Relaxed structures from a DFT study of gaseous InH(OMe); name: hydrido(methoxo)indium

They can include metastable forms and fragments. An ion may have rearranged or come apart. Learned potentials proposed many of the starting structures.

The neutral form of InH(OMe) (1 C, 4 H, 1 In and 1 O atoms, doublet), relaxed in ωB97X-D3(BJ):
7
pbc="F F F"
In 1.539 -0.89 -0.905
H 1.509 -2.214 -2.06
C -0.611 0.653 0.624
O -0.285 -0.335 -0.323
H -0.61 0.246 1.644
H 0.076 1.51 0.605
H -1.618 1.031 0.415

The cation of InH(OMe) (1 C, 4 H, 1 In and 1 O atoms, charge +1, singlet), relaxed in ωB97X-D3(BJ):
7
pbc="F F F"
In 1.037 -1.147 -1.093
H 2.228 -2.043 -1.776
C -0.648 0.683 0.636
O -0.463 -0.212 -0.484
H -0.417 0.182 1.577
H -0.036 1.578 0.52
H -1.702 0.959 0.621

The anion of InH(OMe) (1 C, 4 H, 1 In and 1 O atoms, charge -1, singlet), relaxed in ωB97X-D3(BJ):
7
pbc="F F F"
In 0.497 -2.167 0.65
H -0.923 -1.352 1.632
C 0.069 0.723 -0.45
O 0.789 -0.454 -0.556
H -0.706 0.683 0.336
H -0.447 0.979 -1.398
H 0.721 1.588 -0.215
